Relaxed structures: Pm-3m RuAl(100) on C2/m Ga4GeO8(20-1)

5 cells of RuAl(100) on 2 of Ga4GeO8(20-1), with [010] along [010]; the film is strained by +3.6% and +1.0% in the plane and −1.8% along its normal. The learned potential PET-MAD placed the film on the substrate, for up to three pairs of terminations. DFT then relaxed up to 6 Å on each side of the interface, with the rest of the substrate held and the rest of the film rigid, and the same atoms of each slab alone.

The interface (20 Al, 24 Ga, 6 Ge, 48 O and 20 Ru atoms), relaxed in r2SCAN+rVV10:
118
Lattice="3.0071 0 0 0 15.4353 0 0 0 43.2" pbc="T T F"
O 3.007 1.101 6.525
O 1.503 8.819 6.525
Ga 1.504 0.914 7.403
Ga 0 8.632 7.403
O 3.004 7.093 8.554
O 1.501 14.811 8.554
O 1.503 2.364 8.758
O 3.007 10.081 8.758
O 1.502 4.853 8.879
O 3.005 12.57 8.879
Ga 3.005 3.654 8.98
Ga 1.501 11.372 8.98
Ge 1.501 6.587 9.616
Ge 3.004 14.305 9.616
O 3.005 0.536 10.441
O 1.502 8.254 10.441
Ga 1.501 1.663 10.702
Ga 3.005 9.381 10.702
O 0 3.112 10.847
O 3.005 6.036 10.779
O 1.504 10.83 10.847
O 1.502 13.754 10.779
Ga 0 4.625 11.955
Ga 1.504 12.343 11.955
O 1.504 1.536 12.644
O 0 9.254 12.644
O 1.504 4.574 12.976
O 0 12.291 12.976
Ga 0 1.448 13.67
Ga 1.504 9.165 13.67
O 1.504 7.622 14.68
O 0 15.339 14.68
O 0 2.938 14.807
O 1.504 10.656 14.807
Ga 1.504 4.31 14.902
Ga 0 12.027 14.902
O 0 5.459 15.221
O 1.504 13.177 15.221
Ge 0 7.182 15.844
Ge 1.504 14.899 15.844
O 1.504 1.186 16.467
O 0 8.904 16.467
Ga 0 2.336 16.786
Ga 1.504 10.054 16.786
O 1.504 3.707 16.881
O 0 11.425 16.881
O 1.504 6.741 17.008
O 0 14.459 17.008
Ga 1.504 5.198 18.018
Ga 0 12.916 18.018
O 0 2.072 18.712
O 1.504 9.79 18.712
O 0 5.11 19.044
O 1.504 12.827 19.044
Ga 1.505 1.957 19.7
Ga 3.002 9.752 19.749
O 1.586 0.49 20.799
O 1.464 3.469 20.823
O 0.077 11.234 20.79
Ga 2.887 4.921 20.943
O 2.833 8.254 20.868
Ga 1.595 12.406 21.038
O 1.361 6.029 21.295
O 0.121 13.672 21.403
Ge 0.127 15.394 21.942
Ge 1.293 7.772 22.002
O 0.06 1.707 22.669
Ga 1.518 2.862 22.67
O 2.887 4.189 22.903
O 1.209 9.392 22.854
O 2.766 7.216 23.12
O 1.831 11.887 23.106
O 1.665 15.038 23.108
Ga 2.654 10.243 23.759
Ga 1.892 13.436 23.987
Ga 2.659 5.649 24.06
O 1.153 5.431 25.023
O 0.389 13.653 25.082
Ru 0.606 9.767 26.157
Ru 0.626 2.275 26.425
Ru 0.539 12.084 26.459
Ru 0.553 15.26 26.476
Ru 0.867 6.043 27.031
Al 2.227 8.014 27.512
Al 2.179 3.98 27.779
Al 2.082 13.644 27.977
Al 2.112 1.165 28.093
Al 2.126 10.629 28.056
Ru 0.616 5.783 29.263
Ru 0.66 8.982 29.308
Ru 0.628 2.768 29.397
Ru 0.611 12.112 29.382
Ru 0.603 15.102 29.417
Al 2.129 7.404 30.777
Al 2.132 10.487 30.835
Al 2.12 1.226 30.871
Al 2.117 4.295 30.858
Al 2.117 13.576 30.884
Ru 0.619 2.769 32.288
Ru 0.619 5.856 32.288
Ru 0.619 8.943 32.288
Ru 0.619 12.03 32.288
Ru 0.619 15.117 32.288
Al 2.124 1.225 33.702
Al 2.124 4.312 33.702
Al 2.124 7.399 33.702
Al 2.124 10.487 33.702
Al 2.124 13.574 33.702
Ru 0.619 2.767 35.267
Ru 0.619 5.854 35.267
Ru 0.619 8.941 35.267
Ru 0.619 12.028 35.267
Ru 0.619 15.115 35.267
Al 2.123 1.226 36.473
Al 2.123 4.313 36.473
Al 2.123 7.4 36.473
Al 2.123 10.487 36.473
Al 2.123 13.575 36.473

The strained slab of Pm-3m RuAl(100) alone (20 Al and 20 Ru atoms), relaxed in r2SCAN+rVV10:
40
Lattice="3.0071 0 0 0 15.4353 0 0 0 23.04" pbc="T T F"
Ru 0.544 2.314 6.599
Ru 0.544 5.958 6.596
Ru 0.544 8.551 6.594
Ru 0.544 15.156 6.591
Ru 0.544 11.848 6.7
Al 2.047 4.138 7.87
Al 2.048 10.193 7.947
Al 2.048 13.51 7.941
Al 2.048 1.015 8.145
Al 2.048 7.251 8.145
Ru 0.544 11.853 9.337
Ru 0.544 2.63 9.402
Ru 0.544 5.639 9.405
Ru 0.544 8.786 9.485
Ru 0.544 14.916 9.483
Al 2.047 1.079 10.915
Al 2.047 4.134 10.902
Al 2.047 7.189 10.916
Al 2.047 10.359 10.901
Al 2.047 13.346 10.901
Ru 0.544 2.591 12.344
Ru 0.544 5.678 12.344
Ru 0.544 8.765 12.344
Ru 0.544 11.852 12.344
Ru 0.544 14.939 12.344
Al 2.048 1.047 13.758
Al 2.048 4.134 13.758
Al 2.048 7.221 13.758
Al 2.048 10.308 13.758
Al 2.048 13.396 13.758
Ru 0.544 2.589 15.323
Ru 0.544 5.676 15.323
Ru 0.544 8.763 15.323
Ru 0.544 11.85 15.323
Ru 0.544 14.937 15.323
Al 2.047 1.048 16.529
Al 2.047 4.135 16.529
Al 2.047 7.222 16.529
Al 2.047 10.309 16.529
Al 2.047 13.396 16.529

The interface (20 Al, 24 Ga, 6 Ge, 48 O and 20 Ru atoms), relaxed in r2SCAN+rVV10:
118
Lattice="3.0071 0 0 0 15.4353 0 0 0 44.8" pbc="T T F"
O 3.007 1.101 7.138
O 1.503 8.819 7.138
Ga 1.504 0.914 8.017
Ga 0 8.632 8.017
O 3.004 7.093 9.168
O 1.501 14.811 9.168
O 1.503 2.364 9.371
O 3.007 10.081 9.371
O 1.502 4.853 9.492
O 3.005 12.57 9.492
Ga 3.005 3.654 9.593
Ga 1.501 11.372 9.593
Ge 1.501 6.587 10.229
Ge 3.004 14.305 10.229
O 3.005 0.536 11.054
O 1.502 8.254 11.054
Ga 1.501 1.663 11.316
Ga 3.005 9.381 11.316
O 3.005 6.036 11.393
O 1.502 13.754 11.393
O 0 3.112 11.46
O 1.504 10.83 11.46
Ga 0 4.625 12.569
Ga 1.504 12.343 12.569
O 1.504 1.536 13.257
O 0 9.254 13.257
O 1.504 4.574 13.59
O 0 12.291 13.59
Ga 0 1.448 14.283
Ga 1.504 9.165 14.283
O 1.504 7.622 15.293
O 0 15.339 15.293
O 0 2.938 15.421
O 1.504 10.656 15.421
Ga 1.504 4.31 15.515
Ga 0 12.027 15.515
O 0 5.459 15.834
O 1.504 13.177 15.834
Ge 0 7.182 16.457
Ge 1.504 14.899 16.457
O 1.504 1.186 17.081
O 0 8.904 17.081
Ga 0 2.336 17.399
Ga 1.504 10.054 17.399
O 1.504 3.707 17.494
O 0 11.425 17.494
O 1.504 6.741 17.621
O 0 14.459 17.621
Ga 1.504 5.198 18.632
Ga 0 12.916 18.632
O 0 2.072 19.325
O 1.504 9.79 19.325
O 0 5.11 19.657
O 1.504 12.827 19.657
Ga 1.503 1.985 20.321
Ga 0.001 9.688 20.363
O 1.442 0.537 21.454
O 1.54 3.488 21.46
O 2.973 11.188 21.549
Ga 0.057 4.928 21.573
O 0.052 8.277 21.573
Ga 1.44 12.615 21.581
O 1.568 6.045 21.924
O 2.934 13.737 21.892
Ge 2.914 0.016 22.598
Ge 1.575 7.736 22.706
Ga 1.5 2.901 23.315
O 2.966 1.73 23.375
O 1.534 9.454 23.494
Ga 0 10.639 23.454
O 0.1 4.224 23.551
O 1.392 11.993 23.709
O 1.375 14.981 23.695
O 0.119 7.195 23.845
Ga 0.305 5.612 24.806
Ga 1.179 13.505 24.805
O 1.818 5.277 25.782
O 2.674 13.691 25.813
Al 2.11 4.902 27.623
Al 2.381 14.056 27.64
Al 2.247 1.749 27.721
Al 2.212 7.941 27.795
Al 2.275 11.02 27.786
Ru 0.793 0.191 28.917
Ru 0.692 3.325 28.898
Ru 0.672 6.396 28.98
Ru 0.739 9.479 28.989
Ru 0.808 12.557 28.995
Al 2.245 1.762 30.464
Al 2.215 4.825 30.473
Al 2.227 7.932 30.527
Al 2.261 11.018 30.528
Al 2.274 14.125 30.483
Ru 0.747 0.223 31.937
Ru 0.735 3.296 31.932
Ru 0.731 6.376 31.949
Ru 0.74 9.475 31.958
Ru 0.75 12.574 31.954
Al 2.244 1.758 33.369
Al 2.244 4.845 33.369
Al 2.244 7.932 33.369
Al 2.244 11.019 33.369
Al 2.244 14.106 33.369
Ru 0.742 0.216 34.846
Ru 0.742 3.303 34.846
Ru 0.742 6.39 34.846
Ru 0.742 9.477 34.846
Ru 0.742 12.564 34.846
Al 2.245 1.759 36.297
Al 2.245 4.846 36.297
Al 2.245 7.934 36.297
Al 2.245 11.021 36.297
Al 2.245 14.108 36.297
Ru 0.742 0.216 37.634
Ru 0.742 3.303 37.634
Ru 0.742 6.39 37.634
Ru 0.742 9.477 37.634
Ru 0.742 12.564 37.634

The strained slab of Pm-3m RuAl(100) alone (20 Al and 20 Ru atoms), relaxed in r2SCAN+rVV10:
40
Lattice="3.0071 0 0 0 15.4353 0 0 0 23.04" pbc="T T F"
Al 2.239 1.752 6.589
Al 2.239 4.839 6.589
Al 2.239 7.926 6.589
Al 2.239 11.013 6.589
Al 2.239 14.1 6.589
Ru 0.736 0.208 7.78
Ru 0.736 3.295 7.78
Ru 0.736 6.382 7.78
Ru 0.736 9.469 7.78
Ru 0.736 12.556 7.78
Al 2.239 1.752 9.339
Al 2.239 4.839 9.339
Al 2.239 7.926 9.339
Al 2.239 11.013 9.339
Al 2.239 14.1 9.339
Ru 0.736 0.208 10.78
Ru 0.736 3.295 10.78
Ru 0.736 6.382 10.78
Ru 0.736 9.469 10.78
Ru 0.736 12.556 10.78
Al 2.239 1.751 12.206
Al 2.239 4.839 12.206
Al 2.239 7.926 12.206
Al 2.239 11.013 12.206
Al 2.239 14.1 12.206
Ru 0.737 0.21 13.684
Ru 0.737 3.296 13.684
Ru 0.737 6.384 13.684
Ru 0.737 9.471 13.684
Ru 0.737 12.558 13.684
Al 2.24 1.753 15.134
Al 2.24 4.84 15.134
Al 2.24 7.927 15.134
Al 2.24 11.014 15.134
Al 2.24 14.101 15.134
Ru 0.737 0.21 16.471
Ru 0.737 3.297 16.471
Ru 0.737 6.384 16.471
Ru 0.737 9.471 16.471
Ru 0.737 12.558 16.471
